Relaxed structures: GaP0.9375Sb0.0625/GaP on GaP(001)

Each layer is strained to the substrate's lattice, and an alloy is one quasirandom cell.

A superlattice of the two layers (Ga48P47Sb), relaxed in r2SCAN:
96
Lattice="7.6863 0 0 0 7.6863 0 0 0 32.8313" pbc="T T T"
Ga 0 3.846 0.718
Ga 3.843 3.849 0.708
Ga 0 7.683 0.718
Ga 3.843 7.68 0.708
P 1.927 3.85 2.075
P 5.759 3.85 2.075
P 1.927 7.68 2.075
P 5.759 7.68 2.075
Ga 1.936 1.922 3.424
Ga 5.75 1.922 3.424
Ga 1.924 5.765 3.45
Ga 5.763 5.765 3.45
P 0 1.922 4.748
P 3.843 1.922 4.812
P 0 5.765 4.813
P 3.843 5.765 4.822
Ga 0 0.036 6.135
Ga 0 3.807 6.135
Ga 3.843 0.002 6.186
Ga 3.843 3.841 6.186
P 1.895 0.029 7.524
P 5.791 0.029 7.524
P 1.895 3.814 7.524
P 5.791 3.814 7.524
Ga 1.795 5.765 8.822
Ga 5.891 5.765 8.822
Ga 1.917 1.922 8.947
Ga 5.77 1.922 8.947
P 0 1.922 10.32
P 3.843 1.922 10.328
P 0 5.765 10.312
Sb 3.843 5.765 10.322
Ga 0 0.005 11.692
Ga 0 3.838 11.692
Ga 3.843 0.129 11.821
Ga 3.843 3.715 11.821
P 1.891 0.027 13.117
P 5.795 0.027 13.117
P 1.892 3.816 13.117
P 5.795 3.816 13.117
Ga 1.884 1.922 14.507
Ga 5.803 1.922 14.507
Ga 1.92 5.765 14.454
Ga 5.766 5.765 14.454
P 3.843 1.922 15.826
P 0 5.765 15.827
P 3.843 5.765 15.817
P 0 1.922 15.895
Ga 3.843 3.845 17.19
Ga 0 3.859 17.216
Ga 0 7.67 17.216
Ga 3.843 7.685 17.19
P 1.928 3.85 18.564
P 5.758 3.85 18.564
P 1.928 7.68 18.564
P 5.758 7.68 18.564
Ga 1.924 1.922 19.92
Ga 5.763 1.922 19.92
Ga 1.928 5.765 19.932
Ga 5.758 5.765 19.932
P 0 1.922 21.28
P 3.843 1.922 21.285
P 0 5.765 21.285
P 3.843 5.765 21.297
Ga 0 0.001 22.645
Ga 0 3.842 22.645
Ga 3.843 0.003 22.651
Ga 3.843 3.84 22.651
P 1.92 0.001 24.01
P 5.766 0.001 24.01
P 1.92 3.842 24.01
P 5.766 3.842 24.01
Ga 1.921 1.922 25.373
Ga 5.766 1.922 25.373
Ga 1.921 5.765 25.372
Ga 5.765 5.765 25.372
P 0 1.922 26.736
P 3.843 1.922 26.734
P 0 5.765 26.734
P 3.843 5.765 26.734
Ga 0 0 28.097
Ga 3.843 0.001 28.097
Ga 0 3.844 28.097
Ga 3.843 3.842 28.097
P 1.921 0.001 29.459
P 5.765 0.001 29.459
P 1.921 3.842 29.459
P 5.765 3.842 29.459
Ga 1.92 1.922 30.823
Ga 5.766 1.922 30.823
Ga 1.921 5.765 30.82
Ga 5.765 5.765 30.82
P 0 1.922 32.189
P 3.843 1.922 32.184
P 0 5.765 32.184
P 3.843 5.765 32.175
